Relaxed crystal structures

Ge (P21), relaxed in r2SCAN:
{"group": "P2_1", "cell": {"a": 6.032, "b": 9.758, "c": 6.034, "beta": 109.47}, "sites": [["Ge", "2a", 0.8352, 0.104, 0.093], ["Ge", "2a", 0.6393, 0.8916, 0.9003], ["Ge", "2a", 0.3566, 0.6064, 0.5998], ["Ge", "2a", 0.1664, 0.3903, 0.4065], ["Ge", "2a", 0.7948, 0.2577, 0.7539], ["Ge", "2a", 0.2032, 0.2387, 0.755], ["Ge", "2a", 0.241, 0.0106, 0.2957], ["Ge", "2a", 0.2408, -0.0122, 0.7034]]}
